Relaxed structures: Fm-3m Au(111) on F-43m NbRuSb(110)

11 cells of Au(111) on 3 of NbRuSb(110), with [2-31] along [1-1-2]; the film is strained by +3.1% and −3.3% in the plane and +0.2% along its normal. The learned potential PET-MAD placed the film on the substrate, for up to three pairs of terminations. DFT then relaxed up to 6 Å on each side of the interface, with the rest of the substrate held and the rest of the film rigid, and the same atoms of each slab alone.

The interface (Au55Nb33Ru33Sb33), relaxed in r2SCAN+rVV10:
154
Lattice="4.3486 6.1499 0 -8.6973 6.1499 0 0 0 48" pbc="T T F"
Sb -4.35 3.187 7.104
Sb -0.001 3.187 7.104
Sb -4.35 9.337 7.104
Nb 0 0.055 7.392
Ru -2.171 1.536 7.414
Nb -4.349 6.205 7.392
Nb 0 6.205 7.392
Ru -6.52 7.686 7.414
Ru -2.171 7.686 7.414
Nb -2.174 3.064 9.361
Ru -4.349 4.665 9.42
Ru 0 4.665 9.42
Nb -6.523 9.214 9.361
Nb -2.174 9.214 9.361
Ru -4.349 10.815 9.42
Sb -6.522 6.14 9.486
Sb -2.174 6.14 9.486
Sb 2.175 6.14 9.486
Nb 0 0.014 11.623
Ru -2.175 1.543 11.622
Sb -4.349 3.084 11.578
Sb 0 3.084 11.578
Nb -4.348 6.164 11.623
Nb 0 6.164 11.623
Ru -6.524 7.693 11.622
Ru -2.175 7.693 11.622
Sb -4.349 9.234 11.578
Nb -2.174 3.075 13.77
Nb 2.174 3.075 13.77
Ru -4.349 4.612 13.77
Ru 0 4.612 13.77
Sb -6.523 6.15 13.77
Sb -2.174 6.15 13.77
Sb 2.174 6.15 13.77
Nb -2.174 9.225 13.77
Ru -4.349 10.762 13.77
Nb 0 0 15.944
Ru -2.174 1.538 15.944
Sb -4.349 3.075 15.944
Sb 0 3.075 15.944
Nb -4.349 6.15 15.944
Nb 0 6.15 15.944
Ru -6.523 7.687 15.944
Ru -2.174 7.687 15.944
Sb -4.349 9.225 15.944
Nb -2.174 3.075 18.118
Nb 2.174 3.075 18.118
Ru -4.349 4.612 18.118
Ru 0 4.612 18.118
Sb -6.523 6.15 18.118
Sb -2.174 6.15 18.118
Sb 2.174 6.15 18.118
Nb -2.174 9.225 18.118
Ru -4.349 10.762 18.118
Nb 0 0 20.292
Ru -2.174 1.538 20.292
Sb -4.349 3.075 20.292
Sb 0 3.075 20.292
Nb -4.349 6.15 20.292
Nb 0 6.15 20.292
Ru -6.523 7.687 20.292
Ru -2.174 7.687 20.292
Sb -4.349 9.225 20.292
Nb -2.174 3.075 22.467
Nb 2.174 3.075 22.467
Ru -4.349 4.612 22.467
Ru 0 4.612 22.467
Sb -6.523 6.15 22.467
Sb -2.174 6.15 22.467
Sb 2.174 6.15 22.467
Nb -2.174 9.225 22.467
Ru -4.349 10.762 22.467
Sb -0.008 3.072 24.633
Nb -4.342 6.142 24.636
Nb -0.003 6.145 24.639
Ru -6.525 7.686 24.62
Ru 2.167 7.684 24.645
Sb -4.346 9.219 24.633
Sb -0.007 9.222 24.642
Nb -4.352 12.293 24.627
Ru -2.18 7.679 24.651
Sb -6.524 6.113 26.749
Nb -2.185 3.038 26.835
Nb 2.166 3.063 26.792
Ru -4.347 4.598 26.833
Ru -0.025 4.623 26.803
Sb -2.181 6.138 26.818
Sb 2.171 6.115 26.794
Nb -2.167 9.201 26.85
Ru -4.345 10.763 26.795
Ru -6.539 7.657 28.839
Sb -0.018 3.036 28.895
Nb -4.365 6.252 28.919
Sb -4.391 9.254 28.947
Sb -4.295 3.113 29.021
Nb -8.668 6.157 28.963
Nb -0.029 6.173 28.985
Ru 2.177 7.556 28.965
Ru -2.191 7.67 28.972
Au 1.793 5.613 31.029
Au -6.304 6.114 31.107
Au -0.625 4.124 31.243
Au -3.508 4.962 31.192
Au -1.653 9.489 31.245
Au -6.637 8.952 31.334
Au -4.277 10.697 31.261
Au -3.957 7.739 31.435
Au -0.379 1.272 31.478
Au -3.076 2.204 31.467
Au -1.252 6.744 31.457
Au -5.244 4.896 33.621
Au -2.426 3.791 33.698
Au 2.698 4.342 33.654
Au -0.058 5.473 33.707
Au -7.975 6.004 33.691
Au -5.64 7.679 33.722
Au -0.486 8.282 33.745
Au -3.245 9.373 33.704
Au 0.337 2.702 33.758
Au -2.893 6.544 33.778
Au 2.287 7.106 33.771
Au -1.351 2.51 36.082
Au -4.119 3.628 36.082
Au 1.021 4.187 36.082
Au -1.747 5.305 36.082
Au 3.393 5.865 36.082
Au -4.514 6.424 36.082
Au 0.625 6.983 36.082
Au -7.281 7.542 36.082
Au -2.142 8.101 36.082
Au -4.909 9.219 36.082
Au -2.537 10.896 36.082
Au -0.285 1.21 38.456
Au -3.052 2.328 38.456
Au -0.68 4.006 38.456
Au -3.448 5.124 38.456
Au 1.692 5.683 38.456
Au -6.215 6.242 38.456
Au -1.076 6.801 38.456
Au -3.843 7.919 38.456
Au -6.61 9.037 38.456
Au -1.471 9.597 38.456
Au -4.238 10.715 38.456
Au 0.388 2.714 40.889
Au -2.379 3.833 40.889
Au 2.76 4.392 40.889
Au -5.146 4.951 40.889
Au -0.007 5.51 40.889
Au -7.914 6.069 40.889
Au -2.774 6.628 40.889
Au 2.365 7.187 40.889
Au -5.542 7.746 40.889
Au -0.402 8.305 40.889
Au -3.17 9.423 40.889

The strained slab of Fm-3m Au(111) alone (Au55), relaxed in r2SCAN+rVV10:
55
Lattice="4.3486 6.1499 0 -8.6973 6.1499 0 0 0 23.04" pbc="T T F"
Au -0.39 1.143 6.709
Au -3.155 2.25 6.726
Au 1.989 2.813 6.708
Au -0.779 3.938 6.724
Au -3.558 5.047 6.728
Au 1.594 5.606 6.721
Au -6.318 6.168 6.719
Au -1.195 6.731 6.742
Au -3.949 7.85 6.707
Au -1.581 9.524 6.715
Au -4.342 10.646 6.723
Au 0.305 2.667 9.148
Au -2.46 3.787 9.148
Au -7.995 6.022 9.149
Au -5.627 7.701 9.147
Au -3.256 9.375 9.149
Au 2.679 4.344 9.154
Au -5.23 4.903 9.154
Au -0.086 5.464 9.152
Au -2.86 6.582 9.152
Au 2.285 7.143 9.152
Au -0.488 8.261 9.151
Au -1.379 2.517 11.526
Au -4.147 3.635 11.526
Au 0.993 4.194 11.526
Au -1.775 5.312 11.526
Au 3.365 5.871 11.526
Au -4.542 6.43 11.526
Au 0.597 6.989 11.526
Au -7.309 7.548 11.526
Au -2.17 8.108 11.526
Au -4.937 9.226 11.526
Au -2.565 10.903 11.526
Au -0.313 1.217 13.9
Au -3.081 2.335 13.9
Au -0.709 4.012 13.9
Au -3.476 5.13 13.9
Au 1.663 5.69 13.9
Au -6.243 6.249 13.9
Au -1.104 6.808 13.9
Au -3.871 7.926 13.9
Au -6.638 9.044 13.9
Au -1.499 9.603 13.9
Au -4.267 10.721 13.9
Au 0.36 2.721 16.333
Au -2.407 3.839 16.333
Au 2.732 4.398 16.333
Au -5.175 4.957 16.333
Au -0.035 5.516 16.333
Au -7.942 6.076 16.333
Au -2.803 6.635 16.333
Au 2.337 7.194 16.333
Au -5.57 7.753 16.333
Au -0.431 8.312 16.333
Au -3.198 9.43 16.333
